Relaxed surfaces of NbN (P-6m2)

Miller indices refer to the conventional cell with roughly a = 3.0 Å, c = 2.9 Å. A slab's termination, or an adsorbate's site, needn't be the most stable one. Unless it was free, the lattice is the bulk crystal's, which may come from another functional.

A (10-10) slab (3 N and 3 Nb atoms), relaxed in RPBE with the first 3 atoms held:
6
Lattice="2.8958 0 0 0 2.9745 0 0 0 20.7907" pbc="T T F"
Nb 0 0 6.167
N 1.448 1.487 6.992
Nb 0 1.487 8.716
N 1.448 0 9.572
Nb 0 0 11.353
N 1.448 1.487 11.944

A (10-10) slab with H added as an adsorbate (1 H, 12 N and 12 Nb atoms), relaxed in RPBE with the first 12 atoms held:
25
Lattice="0 5.949 0 -5.7916 -2.9745 0 0 0 20.7907" pbc="T T F"
N -4.344 -1.487 6.345
N -4.344 1.487 6.345
N -1.448 1.487 6.345
N -1.448 4.462 6.345
Nb -2.896 0 6.936
Nb 0 0 6.936
Nb -2.896 2.975 6.936
Nb 0 2.975 6.936
N -4.344 0 8.716
N -1.448 0 8.716
N -4.344 2.975 8.716
N -1.448 2.975 8.716
Nb -5.79 -1.488 9.57
Nb -2.897 -1.487 9.57
Nb -5.79 1.488 9.57
Nb -2.897 1.487 9.57
N -4.344 -1.487 11.303
N -4.344 1.487 11.303
N -1.448 1.478 11.289
N -1.448 4.471 11.289
Nb -2.9 0 12.094
Nb -5.787 2.975 12.094
Nb -2.871 2.975 12.146
Nb -0.025 2.975 12.146
H -1.448 2.975 13.491

A (10-10) slab with H added as an adsorbate (1 H, 12 N and 12 Nb atoms), relaxed in RPBE with the first 12 atoms held:
25
Lattice="0 5.949 0 -5.7916 -2.9745 0 0 0 20.7907" pbc="T T F"
Nb -2.896 0 6.167
Nb 0 0 6.167
Nb -2.896 2.975 6.167
Nb 0 2.975 6.167
N -4.344 -1.487 6.992
N -4.344 1.487 6.992
N -1.448 1.487 6.992
N -1.448 4.462 6.992
Nb -2.896 -1.487 8.716
Nb -2.896 1.487 8.716
Nb 0 1.487 8.716
Nb 0 4.462 8.716
N -4.344 -0.009 9.591
N -1.448 0 9.566
N -4.344 2.983 9.591
N -1.448 2.974 9.566
Nb -2.872 0.033 11.314
Nb -2.872 2.941 11.314
Nb -0.025 3.008 11.314
Nb -0.025 5.916 11.314
N -1.451 1.487 11.929
N -1.446 4.462 11.928
N -4.345 1.487 11.965
N -4.344 -1.487 12.073
H -4.341 -1.487 13.104
